Relaxed structures from a DFT study of the etch step (*Si)2SiCl2 + HCl(g) → (*Si)SiCl3 + *SiH (HCl breaking the Si-Si back bond; once the site has reacted with 1 HCl) on Si(111), with one Cl on each top Si atom

They can include metastable forms and reference structures, such as a clean host or a free molecule. Learned potentials proposed many of the starting structures, and made any amorphous part.

A slab (Cl9H9Si54), relaxed in r2SCAN+rVV10 with the first 27 atoms held:
72
Lattice="11.531 0 0 -5.7655 9.9861 0 0 0 22.5" pbc="T T F"
H 1.921 1.11 6
H 5.765 1.11 6
H 9.609 1.11 6
H 0 4.439 6
H 3.843 4.439 6
H 7.687 4.439 6
H -1.922 7.767 6
H 1.921 7.767 6
H 5.765 7.767 6
Si 1.922 1.11 7.495
Si 5.765 1.11 7.495
Si 9.609 1.11 7.495
Si 0 4.438 7.495
Si 3.844 4.438 7.495
Si 7.687 4.438 7.495
Si -1.922 7.767 7.495
Si 1.922 7.767 7.495
Si 5.766 7.767 7.495
Si 0 0 8.28
Si 3.844 0 8.28
Si 7.687 0 8.28
Si -1.922 3.329 8.28
Si 1.922 3.329 8.28
Si 5.766 3.329 8.28
Si -3.844 6.657 8.28
Si 0 6.657 8.28
Si 3.844 6.657 8.28
Si 0 0 10.628
Si 3.844 0 10.628
Si 7.688 0 10.629
Si -1.921 3.329 10.629
Si 1.922 3.328 10.628
Si 5.766 3.329 10.628
Si -3.843 6.657 10.629
Si 0 6.657 10.628
Si 3.844 6.657 10.628
Si 0.001 2.219 11.415
Si 3.845 2.219 11.415
Si 7.688 2.219 11.415
Si -1.921 5.547 11.415
Si 1.923 5.548 11.415
Si 5.766 5.547 11.415
Si -3.843 8.876 11.415
Si 0.001 8.876 11.415
Si 3.845 8.876 11.415
Si 0 2.219 13.77
Si 3.844 2.219 13.77
Si 7.688 2.219 13.77
Si -1.921 5.547 13.77
Si 1.922 5.548 13.77
Si 5.767 5.548 13.77
Si -3.843 8.876 13.77
Si 0 8.877 13.77
Si 3.844 8.877 13.77
Si 1.923 1.109 14.54
Si 5.767 1.109 14.54
Si 9.61 1.109 14.541
Si 0.001 4.438 14.541
Si 3.845 4.438 14.54
Si 7.689 4.438 14.541
Si -1.921 7.766 14.541
Si 1.923 7.767 14.54
Si 5.766 7.767 14.54
Cl 1.921 1.107 16.602
Cl 5.769 1.111 16.602
Cl 9.613 1.109 16.603
Cl 0 4.439 16.603
Cl 3.849 4.437 16.602
Cl 7.688 4.435 16.603
Cl -1.919 7.764 16.603
Cl 1.923 7.765 16.602
Cl 5.768 7.766 16.602

A slab (Cl10H10Si54), relaxed in r2SCAN+rVV10 with the first 27 atoms held:
74
Lattice="11.531 0 0 -5.7655 9.9861 0 0 0 22.5" pbc="T T F"
H 1.921 1.11 6
H 5.765 1.11 6
H 9.609 1.11 6
H 0 4.439 6
H 3.843 4.439 6
H 7.687 4.439 6
H -1.922 7.767 6
H 1.921 7.767 6
H 5.765 7.767 6
Si 1.922 1.11 7.495
Si 5.765 1.11 7.495
Si 9.609 1.11 7.495
Si 0 4.438 7.495
Si 3.844 4.438 7.495
Si 7.687 4.438 7.495
Si -1.922 7.767 7.495
Si 1.922 7.767 7.495
Si 5.766 7.767 7.495
Si 0 0 8.28
Si 3.844 0 8.28
Si 7.687 0 8.28
Si -1.922 3.329 8.28
Si 1.922 3.329 8.28
Si 5.766 3.329 8.28
Si -3.844 6.657 8.28
Si 0 6.657 8.28
Si 3.844 6.657 8.28
Si 3.854 0.038 10.644
Si 11.516 0.006 10.631
Si 1.912 3.323 10.649
Si 5.76 3.342 10.638
Si 9.607 3.312 10.631
Si 0.037 6.646 10.644
Si 3.851 6.645 10.638
Si -3.796 6.686 10.569
Si 1.911 9.98 10.624
Si 5.841 5.591 11.328
Si 7.673 2.209 11.409
Si -1.915 5.547 11.354
Si -3.839 8.883 11.355
Si -0.006 8.872 11.422
Si 3.829 8.868 11.409
Si -0.006 2.215 11.464
Si 3.832 2.256 11.499
Si 1.948 5.518 11.498
H 4.521 4.821 13.684
Si -2.011 5.536 13.678
Si 5.821 5.575 13.654
Si -3.899 8.801 13.678
Si -0.04 2.194 13.843
Si 7.634 2.175 13.762
Si 3.781 8.849 13.761
Si -0.042 8.85 13.779
Si 3.76 2.164 13.892
Si 1.838 5.499 13.891
Si -0.162 4.449 14.549
Si 7.652 4.39 14.503
Si -1.977 7.733 14.502
Si 5.707 7.753 14.503
Si 1.849 0.957 14.551
Si 5.718 1.077 14.581
Si 9.554 1.075 14.553
Si 1.872 7.738 14.581
Si 3.285 4.112 15.163
Cl 4.743 4.947 16.345
Cl 1.866 0.483 16.555
Cl 5.754 1.093 16.643
Cl 9.56 1.078 16.616
Cl 7.769 4.367 16.557
Cl -0.568 4.704 16.553
Cl -1.957 7.747 16.559
Cl 1.906 7.76 16.643
Cl 5.742 7.866 16.557
Cl 2.175 3.474 16.776

A slab (Cl10H10Si54), relaxed in r2SCAN+rVV10 with the first 27 atoms held:
74
Lattice="11.531 0 0 -5.7655 9.9861 0 0 0 27.5" pbc="T T F"
H 1.921 1.11 6
H 5.765 1.11 6
H 9.609 1.11 6
H 0 4.439 6
H 3.843 4.439 6
H 7.687 4.439 6
H -1.922 7.767 6
H 1.921 7.767 6
H 5.765 7.767 6
Si 1.922 1.11 7.495
Si 5.765 1.11 7.495
Si 9.609 1.11 7.495
Si 0 4.438 7.495
Si 3.844 4.438 7.495
Si 7.687 4.438 7.495
Si -1.922 7.767 7.495
Si 1.922 7.767 7.495
Si 5.766 7.767 7.495
Si 0 0 8.28
Si 3.844 0 8.28
Si 7.687 0 8.28
Si -1.922 3.329 8.28
Si 1.922 3.329 8.28
Si 5.766 3.329 8.28
Si -3.844 6.657 8.28
Si 0 6.657 8.28
Si 3.844 6.657 8.28
Si 3.854 0.038 10.644
Si 11.516 0.006 10.631
Si 1.912 3.323 10.649
Si 5.76 3.342 10.638
Si 9.607 3.313 10.631
Si 0.037 6.647 10.644
Si 3.851 6.645 10.638
Si -3.796 6.686 10.569
Si 1.911 9.98 10.624
Si 5.84 5.591 11.329
Si 7.673 2.209 11.409
Si -1.915 5.547 11.355
Si -3.84 8.884 11.355
Si -0.006 8.872 11.422
Si 3.829 8.868 11.409
Si -0.006 2.215 11.464
Si 3.832 2.256 11.499
Si 1.948 5.518 11.498
H 4.521 4.822 13.686
Si -2.011 5.536 13.678
Si 5.821 5.576 13.654
Si -3.899 8.801 13.678
Si -0.04 2.195 13.843
Si 7.634 2.176 13.762
Si 3.78 8.849 13.761
Si -0.042 8.851 13.779
Si 3.76 2.165 13.892
Si 1.838 5.5 13.891
Si -0.162 4.45 14.549
Si 7.652 4.391 14.503
Si -1.977 7.734 14.502
Si 5.707 7.754 14.503
Si 1.85 0.958 14.551
Si 5.719 1.077 14.581
Si 9.554 1.075 14.553
Si 1.872 7.739 14.581
Si 3.285 4.113 15.162
Cl 4.742 4.948 16.346
Cl 1.866 0.482 16.556
Cl 5.754 1.094 16.643
Cl 9.56 1.079 16.616
Cl 7.768 4.367 16.557
Cl -0.569 4.705 16.553
Cl -1.957 7.747 16.559
Cl 1.905 7.76 16.643
Cl 5.742 7.867 16.557
Cl 2.174 3.475 16.775

A slab (Cl11H11Si54), relaxed in r2SCAN+rVV10 with the first 27 atoms held:
76
Lattice="11.531 0 0 -5.7655 9.9861 0 0 0 27.5" pbc="T T F"
H 1.921 1.11 6
H 5.765 1.11 6
H 9.609 1.11 6
H 0 4.439 6
H 3.843 4.439 6
H 7.687 4.439 6
H -1.922 7.767 6
H 1.921 7.767 6
H 5.765 7.767 6
Si 1.922 1.11 7.495
Si 5.765 1.11 7.495
Si 9.609 1.11 7.495
Si 0 4.438 7.495
Si 3.844 4.438 7.495
Si 7.687 4.438 7.495
Si -1.922 7.767 7.495
Si 1.922 7.767 7.495
Si 5.766 7.767 7.495
Si 0 0 8.28
Si 3.844 0 8.28
Si 7.687 0 8.28
Si -1.922 3.329 8.28
Si 1.922 3.329 8.28
Si 5.766 3.329 8.28
Si -3.844 6.657 8.28
Si 0 6.657 8.28
Si 3.844 6.657 8.28
Si 3.854 0.037 10.644
Si 11.516 0.006 10.631
Si 1.912 3.322 10.649
Si 5.761 3.341 10.638
Si 9.607 3.312 10.631
Si 0.035 6.646 10.643
Si 3.85 6.645 10.638
Si -3.797 6.686 10.57
Si 1.912 9.979 10.623
Si 5.839 5.59 11.329
Si 7.675 2.209 11.409
Si -1.917 5.546 11.355
Si -3.839 8.883 11.356
Si -0.005 8.871 11.421
Si 3.829 8.868 11.409
Si -0.005 2.214 11.465
Si 3.833 2.256 11.497
Si 1.946 5.518 11.496
H 4.523 4.826 13.692
Si -2.012 5.536 13.679
Si 5.827 5.577 13.656
Si -3.896 8.801 13.68
Si -0.039 2.193 13.844
Si 7.636 2.175 13.761
Si -0.041 8.85 13.777
Si 3.782 8.849 13.762
Si 3.763 2.162 13.889
Si 1.834 5.503 13.888
Si -0.164 4.448 14.548
Si 7.654 4.388 14.508
Si -1.975 7.733 14.505
Si 5.709 7.755 14.506
Si 1.852 0.958 14.553
Si 5.722 1.075 14.58
Si 9.555 1.074 14.556
Si 1.873 7.74 14.583
Si 3.299 4.122 15.144
Cl 4.743 4.946 16.352
Cl 1.88 0.492 16.56
Cl 5.754 1.096 16.639
Cl 9.561 1.077 16.617
Cl 7.764 4.359 16.56
Cl -0.572 4.7 16.552
Cl -1.953 7.749 16.56
Cl 1.906 7.758 16.643
Cl 5.748 7.869 16.558
Cl 2.171 3.49 16.768
H 3.859 2.946 18.524
Cl 4.502 2.692 19.607

A slab (Cl11H11Si54), relaxed in r2SCAN+rVV10 with the first 27 atoms held:
76
Lattice="11.531 0 0 -5.7655 9.9861 0 0 0 27.5" pbc="T T F"
H 1.921 1.11 6
H 5.765 1.11 6
H 9.609 1.11 6
H 0 4.439 6
H 3.843 4.439 6
H 7.687 4.439 6
H -1.922 7.767 6
H 1.921 7.767 6
H 5.765 7.767 6
Si 1.922 1.11 7.495
Si 5.765 1.11 7.495
Si 9.609 1.11 7.495
Si 0 4.438 7.495
Si 3.844 4.438 7.495
Si 7.687 4.438 7.495
Si -1.922 7.767 7.495
Si 1.922 7.767 7.495
Si 5.766 7.767 7.495
Si 0 0 8.28
Si 3.844 0 8.28
Si 7.687 0 8.28
Si -1.922 3.329 8.28
Si 1.922 3.329 8.28
Si 5.766 3.329 8.28
Si -3.844 6.657 8.28
Si 0 6.657 8.28
Si 3.844 6.657 8.28
Si 3.855 0.038 10.644
Si 11.517 0.005 10.631
Si 1.912 3.322 10.649
Si 5.76 3.341 10.638
Si 9.607 3.312 10.631
Si 0.035 6.646 10.644
Si 3.85 6.645 10.638
Si -3.796 6.686 10.57
Si 1.912 9.979 10.624
Si 5.84 5.591 11.327
Si 7.674 2.208 11.409
Si -1.916 5.546 11.356
Si -3.838 8.883 11.355
Si -0.005 8.872 11.423
Si 3.829 8.867 11.409
Si -0.006 2.213 11.464
Si 3.833 2.257 11.498
Si 1.946 5.517 11.497
H 4.521 4.832 13.69
Si -2.013 5.535 13.68
Si 5.825 5.579 13.652
Si -3.894 8.803 13.678
Si -0.04 2.192 13.842
Si 7.635 2.175 13.761
Si 3.782 8.849 13.762
Si -0.041 8.85 13.779
Si 3.763 2.164 13.89
Si 1.83 5.502 13.89
Si 7.651 4.388 14.507
Si -1.975 7.732 14.505
Si 5.711 7.758 14.503
Si 1.852 0.96 14.552
Si 5.721 1.076 14.582
Si 9.554 1.074 14.556
Si -0.166 4.446 14.55
Si 1.873 7.74 14.583
Si 3.285 4.118 15.15
Cl 4.738 4.973 16.339
Cl 1.878 0.491 16.557
Cl 5.753 1.1 16.642
Cl 9.557 1.077 16.617
Cl 7.758 4.358 16.561
Cl -0.567 4.686 16.556
Cl -1.954 7.741 16.56
Cl 1.906 7.759 16.644
Cl 5.753 7.875 16.555
Cl 2.194 3.483 16.785
H 4.557 3.427 18.46
Cl 4.987 3.077 19.617

A slab (Cl11H11Si54), relaxed in r2SCAN+rVV10 with the first 27 atoms held:
76
Lattice="11.531 0 0 -5.7655 9.9861 0 0 0 27.5" pbc="T T F"
H 1.921 1.11 6
H 5.765 1.11 6
H 9.609 1.11 6
H 0 4.439 6
H 3.843 4.439 6
H 7.687 4.439 6
H -1.922 7.767 6
H 1.921 7.767 6
H 5.765 7.767 6
Si 1.922 1.11 7.495
Si 5.765 1.11 7.495
Si 9.609 1.11 7.495
Si 0 4.438 7.495
Si 3.844 4.438 7.495
Si 7.687 4.438 7.495
Si -1.922 7.767 7.495
Si 1.922 7.767 7.495
Si 5.766 7.767 7.495
Si 0 0 8.28
Si 3.844 0 8.28
Si 7.687 0 8.28
Si -1.922 3.329 8.28
Si 1.922 3.329 8.28
Si 5.766 3.329 8.28
Si -3.844 6.657 8.28
Si 0 6.657 8.28
Si 3.844 6.657 8.28
Si 7.701 0.007 10.631
Si 5.76 3.347 10.634
Si 9.591 3.338 10.615
Si -3.846 6.682 10.603
Si -1.892 9.957 10.575
Si 5.748 9.982 10.621
Si 1.93 3.322 10.654
Si 0.063 6.6 10.68
Si 3.815 6.639 10.667
Si 3.854 2.16 11.349
Si -3.823 8.912 11.348
Si -0.023 2.219 11.376
Si 7.678 2.233 11.418
Si -1.939 5.565 11.37
Si 5.775 5.588 11.413
Si 0.018 8.85 11.358
Si 3.838 8.861 11.448
Si 1.976 5.48 11.664
Si 3.822 2.196 13.676
Si -0.077 2.259 13.71
Si -2.052 5.615 13.698
Si -0.036 8.917 13.68
Si -3.805 9.019 13.673
Si 7.649 2.276 13.777
Si 5.797 5.752 13.76
Si 3.809 8.893 13.818
H 3.797 3.66 13.859
H 4.479 5.244 14.208
Si 1.819 5.546 14.222
Si 5.744 1.124 14.493
Si 9.554 1.133 14.543
Si 1.868 1.23 14.488
Si -0.236 4.446 14.542
Si -1.949 7.825 14.479
Si 5.865 7.969 14.515
Si 7.584 4.499 14.556
Si 1.822 7.859 14.605
Si 2.97 5.035 16.375
Cl 5.842 0.954 16.547
Cl 1.759 1.363 16.542
Cl -0.812 4.152 16.495
Cl -1.856 7.745 16.534
Cl 6.415 8.356 16.478
Cl 9.541 0.988 16.601
Cl 4.2 3.429 16.551
Cl 7.461 4.567 16.611
Cl 1.536 8.107 16.632
Cl 4.253 6.532 16.86
Cl 1.761 4.919 18.01

A slab (Cl11H11Si54), relaxed in r2SCAN+rVV10 with the first 27 atoms held:
76
Lattice="11.531 0 0 -5.7655 9.9861 0 0 0 27.5" pbc="T T F"
H 1.922 1.11 6
H 5.765 1.11 6
H 9.609 1.11 6
H 0 4.438 6
H 3.843 4.438 6
H 7.687 4.438 6
H -1.922 7.767 6
H 1.922 7.767 6
H 5.765 7.767 6
Si 1.922 1.11 7.495
Si 5.766 1.11 7.495
Si 9.609 1.11 7.495
Si 0 4.438 7.495
Si 3.844 4.438 7.495
Si 7.687 4.438 7.495
Si -1.922 7.767 7.495
Si 1.922 7.767 7.495
Si 5.766 7.767 7.495
Si 0 0 8.28
Si 3.844 0 8.28
Si 7.687 0 8.28
Si -1.922 3.329 8.28
Si 1.922 3.329 8.28
Si 5.766 3.329 8.28
Si -3.844 6.658 8.28
Si 0 6.658 8.28
Si 3.844 6.658 8.28
Si 11.518 0.009 10.631
Si -1.91 3.315 10.621
Si -0.02 6.642 10.603
Si 3.831 6.643 10.635
Si -3.833 6.699 10.575
Si 1.922 9.966 10.615
Si 3.862 0.084 10.68
Si 1.952 3.313 10.667
Si 5.767 3.34 10.655
Si -1.962 5.548 11.348
Si 0.016 2.221 11.448
Si 7.698 2.199 11.376
Si 1.884 5.536 11.412
Si 5.813 5.586 11.351
Si -3.829 8.906 11.357
Si -0.006 8.853 11.37
Si 3.837 8.861 11.418
Si 3.876 2.298 11.665
Si 7.694 2.132 13.711
Si -2.057 5.51 13.672
Si 5.804 5.534 13.678
Si 0.007 8.731 13.699
Si -3.861 8.821 13.68
Si 0.003 2.18 13.818
Si 1.736 5.475 13.758
Si 3.815 8.814 13.777
H 4.555 4.767 13.866
Si 3.898 2.126 14.224
H 2.84 4.595 14.207
Si 5.88 0.9 14.543
Si 9.618 1.048 14.543
Si 7.621 4.33 14.488
Si -0.216 4.423 14.512
Si -1.957 7.713 14.479
Si 5.762 7.735 14.494
Si 1.89 0.973 14.606
Si 1.922 7.647 14.555
Si 3.767 3.373 16.38
Cl 6.424 0.545 16.495
Cl 7.562 4.167 16.542
Cl -0.825 4.715 16.475
Cl -1.938 7.838 16.535
Cl 5.859 7.904 16.547
Cl 1.81 0.604 16.633
Cl 9.75 1.112 16.601
Cl 4.552 5.237 16.56
Cl 1.929 7.5 16.61
Cl 1.831 3.744 16.863
Cl 4.464 2.375 18.013
